Relaxed crystal structures

Sc3P2S (P-3m1), relaxed in r2SCAN:
{"group": "P-3m1", "cell": {"a": 3.737, "c": 9.171}, "sites": [["S", "1a", 0, 0, 0], ["Sc", "2d", "1/3", "2/3", 0.1753], ["P", "2d", "2/3", "1/3", 0.332], ["Sc", "1b", 0, 0, 0.5]]}

Sc3P2S (P63/mmc), relaxed in r2SCAN:
{"group": "P6_3/mmc", "cell": {"a": 3.728, "c": 18.551}, "sites": [["Sc", "2a", 0, 0, 0], ["Sc", "4f", "1/3", "2/3", 0.1594], ["P", "4f", "2/3", "1/3", 0.0831], ["S", "2b", 0, 0, 0.25]]}

Sc3N2S (P63/mmc), relaxed in r2SCAN:
{"group": "P6_3/mmc", "cell": {"a": 3.302, "c": 16.915}, "sites": [["Sc", "2a", 0, 0, 0], ["Sc", "4f", "1/3", "2/3", 0.1447], ["N", "4f", "2/3", "1/3", 0.0784], ["S", "2b", 0, 0, 0.25]]}

Sc3As2S (P63/mmc), relaxed in r2SCAN:
{"group": "P6_3/mmc", "cell": {"a": 3.81, "c": 18.921}, "sites": [["Sc", "2a", 0, 0, 0], ["Sc", "4f", "1/3", "2/3", 0.1627], ["As", "4f", "2/3", "1/3", 0.0842], ["S", "2b", 0, 0, 0.25]]}

Sc3CS2 (P-3m1), relaxed in r2SCAN:
{"group": "P-3m1", "cell": {"a": 3.514, "c": 8.999}, "sites": [["C", "1a", 0, 0, 0], ["Sc", "2d", "1/3", "2/3", 0.1321], ["S", "2d", "2/3", "1/3", 0.3266], ["Sc", "1b", 0, 0, 0.5]]}

Sc3P2S (P63/mmc), relaxed in r2SCAN:
{"group": "P6_3/mmc", "cell": {"a": 3.734, "c": 36.869}, "sites": [["S", "2a", 0, 0, 0], ["Sc", "4f", "1/3", "2/3", 0.0437], ["P", "4f", "2/3", "1/3", 0.0825], ["Sc", "4e", 0, 0, 0.1242], ["P", "4f", "1/3", "2/3", 0.1661], ["Sc", "4f", "2/3", "1/3", 0.2045], ["S", "2b", 0, 0, 0.25]]}
